Relaxed structures from a DFT study of Sb on Ge's site in free-standing monolayer GeSe (puckered)

They can include metastable forms and reference structures, such as a clean host or a free molecule. Learned potentials proposed many of the starting structures, and made any amorphous part.

A slab (Ge49SbSe50, charge -1), relaxed in rev-vdW-DF2:
100
Lattice="19.7983 0 0 0 21.4263 0 0 0 19" pbc="T T F"
Se 2.157 2.916 7.708
Ge 4.123 4.579 7.932
Se 5.987 2.628 7.97
Ge 7.974 4.34 8.042
Se 1.957 6.912 7.989
Se 9.962 6.9 8.033
Se 6.016 6.999 7.983
Ge 7.933 0.031 8.126
Se 9.938 2.563 8.053
Ge 11.944 4.31 8.136
Ge 19.756 4.355 8.05
Se 13.901 6.841 8.09
Se 17.803 6.882 8.074
Ge 11.936 8.623 8.124
Ge 19.775 8.648 8.132
Ge 3.988 8.682 8.097
Ge 8.015 8.725 8.121
Se 5.913 11.143 8.057
Se 1.951 11.168 8.104
Se 9.918 11.163 8.058
Se 13.897 11.193 8.132
Se 17.81 11.19 8.138
Se 9.848 15.354 8.145
Se 13.81 15.385 8.149
Se 5.966 19.651 8.096
Se 9.887 19.689 8.142
Ge 3.961 21.344 8.083
Se 13.893 2.526 8.153
Ge 15.95 4.195 8.225
Ge 15.841 8.629 8.167
Ge 3.946 12.906 8.191
Ge 7.941 12.881 8.171
Ge 19.785 12.94 8.239
Ge 11.934 12.967 8.23
Ge 15.835 12.963 8.244
Se 1.971 15.436 8.209
Se 5.913 15.404 8.151
Ge 7.911 17.128 8.2
Ge 11.865 17.097 8.229
Se 13.801 19.597 8.229
Ge 11.893 21.416 8.209
Se 17.903 2.417 8.334
Se 17.835 15.468 8.256
Ge 3.947 17.178 8.266
Se 1.971 19.686 8.339
Ge 15.844 21.29 8.293
Ge 19.787 17.224 8.363
Ge 15.915 17.303 8.371
Se 17.726 19.532 8.361
Ge 0.212 0.222 8.791
Sb 1.854 1.978 10.197
Ge 5.98 2.312 10.489
Se 4.016 4.789 10.452
Ge 2.018 6.499 10.496
Ge 9.918 6.507 10.542
Ge 5.965 6.553 10.493
Se 4.055 0.466 10.561
Se 7.898 0.488 10.624
Ge 9.894 2.224 10.576
Se 0.048 4.72 10.556
Se 11.881 4.729 10.643
Se 7.936 4.764 10.555
Ge 13.887 6.466 10.605
Ge 17.862 6.451 10.584
Se 3.955 8.979 10.626
Se 7.952 9.019 10.637
Se 11.907 9.001 10.645
Ge 1.983 10.734 10.611
Ge 5.966 10.737 10.572
Ge 9.963 10.806 10.573
Ge 13.864 10.759 10.639
Ge 17.821 10.752 10.642
Ge 5.955 19.301 10.623
Se 11.837 0.442 10.71
Ge 13.825 2.173 10.671
Se 15.856 4.716 10.705
Se 15.847 8.993 10.687
Se 19.793 8.99 10.66
Se 3.959 13.232 10.72
Se 7.88 13.188 10.701
Se 11.825 13.21 10.745
Ge 9.885 14.933 10.664
Ge 1.991 15.014 10.712
Ge 5.935 14.973 10.663
Ge 13.905 15.111 10.661
Se 7.898 17.555 10.717
Ge 9.868 19.308 10.658
Se 15.711 0.342 10.805
Se 0.007 13.262 10.767
Se 15.842 13.286 10.772
Ge 17.811 15.024 10.755
Se 4.011 17.515 10.789
Se 11.757 17.481 10.758
Ge 13.775 19.173 10.755
Ge 2.02 19.27 10.847
Ge 17.72 1.99 10.895
Se 15.637 17.357 10.891
Se 0.051 17.54 10.9
Ge 17.822 19.302 10.867
Se 19.419 0.022 11.292

A slab (Ge49SbSe50, charge -2, net moment 1 μB), relaxed in r2SCAN+rVV10:
100
Lattice="18.8253 0 0 0 23.1651 0 0 0 19" pbc="T T F"
Se 1.884 3.512 7.715
Ge 4.011 4.797 8.211
Ge 18.585 4.798 8.213
Ge 7.482 4.469 8.42
Ge 15.114 4.471 8.42
Ge 11.298 4.557 8.412
Ge 3.786 9.333 8.41
Ge 18.811 9.334 8.41
Se 1.886 7.599 8.458
Se 5.689 7.637 8.523
Se 16.908 7.638 8.523
Ge 11.298 9.287 8.454
Ge 7.574 9.351 8.47
Ge 15.022 9.352 8.47
Ge 0.009 13.943 8.541
Ge 3.763 13.944 8.541
Ge 7.546 22.903 8.476
Ge 15.052 22.906 8.478
Se 5.58 2.78 8.637
Se 9.426 2.822 8.58
Se 13.17 2.823 8.581
Se 17.015 2.782 8.639
Se 9.412 7.567 8.563
Se 13.184 7.568 8.563
Se 1.886 12.204 8.615
Se 5.631 12.199 8.62
Se 9.4 12.215 8.621
Se 13.196 12.214 8.62
Se 16.966 12.198 8.619
Ge 7.522 13.942 8.553
Ge 15.075 13.942 8.553
Ge 11.298 13.972 8.586
Ge 11.299 18.351 8.568
Ge 7.535 18.537 8.647
Ge 15.062 18.534 8.644
Se 5.751 21.184 8.635
Se 16.846 21.187 8.635
Ge 11.298 22.973 8.552
Se 9.407 16.656 8.662
Se 13.191 16.655 8.663
Se 5.626 16.82 8.699
Se 16.97 16.817 8.699
Se 1.886 16.852 8.739
Ge 3.779 18.598 8.66
Ge 18.817 18.596 8.66
Se 9.467 21.245 8.738
Se 13.131 21.247 8.738
Se 1.883 21.367 8.737
Ge 0.193 0.113 8.83
Ge 3.573 0.111 8.83
Sb 1.885 2.059 9.983
Se 0.028 5.23 10.679
Se 3.742 5.228 10.677
Se 7.51 5.207 10.835
Se 11.298 5.207 10.849
Se 15.086 5.209 10.835
Se 7.594 0.502 10.908
Se 15.004 0.503 10.912
Ge 1.886 6.954 10.889
Se 0.013 9.836 10.878
Se 3.759 9.835 10.878
Se 7.535 9.868 10.927
Se 11.298 9.876 10.905
Se 15.061 9.869 10.926
Se 11.299 0.54 10.969
Ge 9.413 2.246 11.037
Ge 13.185 2.247 11.038
Ge 5.621 6.928 10.95
Ge 9.399 6.916 10.995
Ge 13.197 6.917 10.996
Ge 16.975 6.931 10.95
Ge 1.886 11.563 11.049
Se 7.49 14.447 11.013
Se 11.299 14.395 11.044
Se 15.106 14.444 11.014
Se 0.017 14.47 10.998
Se 3.754 14.472 10.998
Se 11.3 18.905 11.04
Ge 5.62 2.088 11.135
Ge 16.978 2.09 11.138
Ge 5.635 11.573 11.054
Ge 9.421 11.613 11.057
Ge 13.175 11.613 11.056
Ge 16.961 11.573 11.053
Ge 5.64 16.213 11.133
Ge 9.401 16.171 11.113
Ge 13.195 16.168 11.114
Ge 16.956 16.21 11.134
Se 7.595 18.907 11.105
Se 15.004 18.909 11.102
Se 3.79 19.134 11.11
Se 18.806 19.132 11.11
Ge 5.685 20.893 11.084
Ge 16.909 20.889 11.084
Ge 1.885 16.217 11.154
Ge 9.432 20.626 11.197
Ge 13.165 20.627 11.196
Ge 1.884 20.866 11.185
Se 3.98 0.159 11.284
Se 18.621 0.166 11.285

A slab (Ge49SbSe50, charge -2, net moment 1 μB), relaxed in rev-vdW-DF2:
100
Lattice="19.7983 0 0 0 21.4263 0 0 0 19" pbc="T T F"
Se 1.979 3.217 7.635
Ge 4.139 4.537 8.239
Ge 19.618 4.539 8.241
Se 1.98 7.009 8.336
Se 5.993 7.01 8.398
Se 17.764 7.011 8.398
Se 5.877 2.487 8.498
Se 9.898 2.54 8.474
Se 13.86 2.54 8.475
Se 17.879 2.49 8.5
Ge 7.864 4.232 8.491
Ge 15.893 4.233 8.492
Ge 11.879 4.311 8.52
Se 9.901 6.877 8.455
Se 13.856 6.878 8.455
Ge 11.878 8.625 8.541
Ge 3.99 8.741 8.511
Ge 19.768 8.741 8.511
Se 1.98 11.213 8.515
Se 5.94 11.204 8.517
Se 9.9 11.19 8.52
Se 13.857 11.189 8.519
Se 17.819 11.203 8.516
Ge 7.985 8.718 8.562
Ge 15.772 8.719 8.562
Se 1.98 15.445 8.633
Se 5.932 15.43 8.622
Se 9.901 15.357 8.563
Se 13.858 15.356 8.564
Se 17.825 15.427 8.622
Se 6.021 19.542 8.607
Se 17.737 19.546 8.608
Se 9.934 19.61 8.606
Se 13.825 19.612 8.606
Ge 7.912 21.313 8.591
Ge 15.847 21.317 8.593
Ge 11.879 21.389 8.614
Ge 7.958 12.948 8.65
Ge 15.8 12.948 8.651
Ge 3.97 12.966 8.657
Ge 11.878 13.006 8.676
Ge 19.789 12.966 8.657
Ge 11.88 17.068 8.664
Ge 7.862 17.256 8.738
Ge 15.896 17.253 8.735
Se 1.977 19.572 8.692
Ge 3.982 17.211 8.752
Ge 19.775 17.209 8.752
Ge 0.238 0.116 8.867
Ge 3.717 0.115 8.867
Sb 1.979 1.999 10.011
Se 0.022 4.763 10.76
Se 3.937 4.762 10.759
Ge 1.98 6.519 10.824
Ge 5.889 6.498 10.891
Ge 17.868 6.5 10.891
Ge 5.916 2.073 11.045
Ge 17.843 2.075 11.047
Ge 9.896 2.205 10.992
Ge 13.863 2.205 10.993
Se 7.885 4.727 10.979
Se 11.878 4.72 11.025
Se 15.872 4.729 10.98
Ge 9.865 6.467 10.959
Ge 13.891 6.468 10.959
Se 3.963 9.013 11.044
Se 19.796 9.013 11.044
Ge 1.98 10.764 11.017
Ge 5.962 10.765 11.021
Ge 9.941 10.789 11.026
Ge 13.816 10.79 11.024
Ge 17.796 10.765 11.02
Se 7.952 0.416 11.088
Se 15.807 0.417 11.091
Se 11.88 0.462 11.101
Se 7.938 9.015 11.08
Se 11.878 8.985 11.06
Se 15.819 9.015 11.08
Ge 1.98 15.038 11.132
Ge 5.961 15.027 11.126
Ge 9.871 15.041 11.075
Ge 13.887 15.039 11.076
Ge 17.796 15.024 11.126
Ge 9.908 19.208 11.132
Ge 13.85 19.209 11.131
Ge 5.906 19.385 11.121
Ge 17.849 19.382 11.121
Se 7.906 13.244 11.18
Se 11.879 13.227 11.19
Se 15.852 13.241 11.181
Se 0.001 13.266 11.184
Se 3.959 13.267 11.183
Se 11.88 17.469 11.198
Ge 1.978 19.268 11.21
Se 8.015 17.43 11.254
Se 15.745 17.432 11.251
Se 3.982 17.532 11.277
Se 19.775 17.529 11.276
Se 4.167 0.121 11.363
Se 19.595 0.128 11.365
